Hexagonal ZrVS2Se2 from first principles

This crystal was modelled from MoVS2Se2 (Amm2; itself a constructed crystal) by replacing Mo by Zr.

Method
Our DFT code relaxed the cell in r2SCAN+D3(BJ), with our DFT code's soft PAW datasets, plane waves to 500 eV, Gaussian smearing of 0.1 eV. A copy was also relaxed with the hybrid HSE06+D3(BJ) (our DFT code) and rVV10 (our DFT code).

Computing times, on virtual CPUs of a shared Intel Xeon server
Method | k-points | One run
r2SCAN+D3(BJ) (our DFT code) | 3×14×14 | 2.2 min on 2 CPUs
rVV10 (our DFT code) | 3×14×14 | 2.9 min on 1 CPU
r2SCAN (our DFT code) | 3×14×14 | 2.9 min on 1 CPU
rMS-RPBEl (VASP) | 3×14×14 | not given
HSE06+D3(BJ) (our DFT code) | 3×11×11 | 2.6 min on 16 CPUs
HSEsol (VASP) | 2×8×8 | not given
PBEsol+DMFT (w2dynamics) | 14×14×4 | not given
One run is the wall time to compute the 6-atom cell from scratch, at fixed geometry with those k-points, plus any analysis of its bands, orbitals and charges, which differs between methods. DMFT's k-points and times are for primitive cells, which can have fewer atoms, and one run covers its bands and all the iterations of its loop.

r2SCAN+D3(BJ) tends to overstate a metal's moments. The formation energy's elemental references include the S8 molecule. HSE06+D3(BJ) (our DFT code): In tests on layered crystals, this functional made a layer's own lattice about 1% too small, and put the layers about 3% too close. HSE06+D3(BJ) tends to make a metal's bands too wide and its moments too large, so a GGA is often nearer to measurement. Bulk ZrVS2Se2 was computed with parallel spins. At its relaxed geometry under rVV10, the lower of two antiparallel starts ends within 15 meV per magnetic atom, so the true order is left open.

Properties
Property | r2SCAN+D3(BJ) | HSE06+D3(BJ) | rVV10
Formation energy (eV/atom) | −1.118 | −1.115 | −0.946
Spin moment per atom (μB) | 0.18 | 0.18 | 0.18
Volume per atom (Å³) | 21.33 | 20.04 | 21.95
Bulk modulus (GPa) | 44 | n/a | 42

It has no band gap in r2SCAN+D3(BJ), and the states at the Fermi level are mainly V d and S p. It has none in HSE06+D3(BJ) either. Dynamical mean-field theory (PBEsol+DMFT in w2dynamics; U = 4.9 eV and J = 0.64 eV on V d; a static U of 3 eV on S p and 3 eV on Se p) describes the paramagnet at 600 K. Such results depend on U and J, and some true Mott insulators stay metals. The paramagnet is a metal whose quasiparticles are damped, so its mass enhancement is rough. It has a mass enhancement of 1.7 and unscreened d moments of up to 0.7 μB.

Stability
At 0 K, rVV10 finds no imaginary vibration at the zone centre.

Structure
The crystal is hexagonal (P-6m2). Its primitive cell in JSON:
{"lattice_angstrom": [[12.3026, 0.0, 0.0], [0.0, 1.7329, 3.0015], [0.0, -1.7329, 3.0015]], "species": ["S", "S", "V", "Se", "Se", "Zr"], "fractional": [[0.1142, 0.7219, 0.7219], [0.8858, 0.7219, 0.7219], [0.0, 0.0552, 0.0552], [0.359, 0.0552, 0.0552], [0.641, 0.0552, 0.0552], [0.5, 0.7219, 0.7219]]}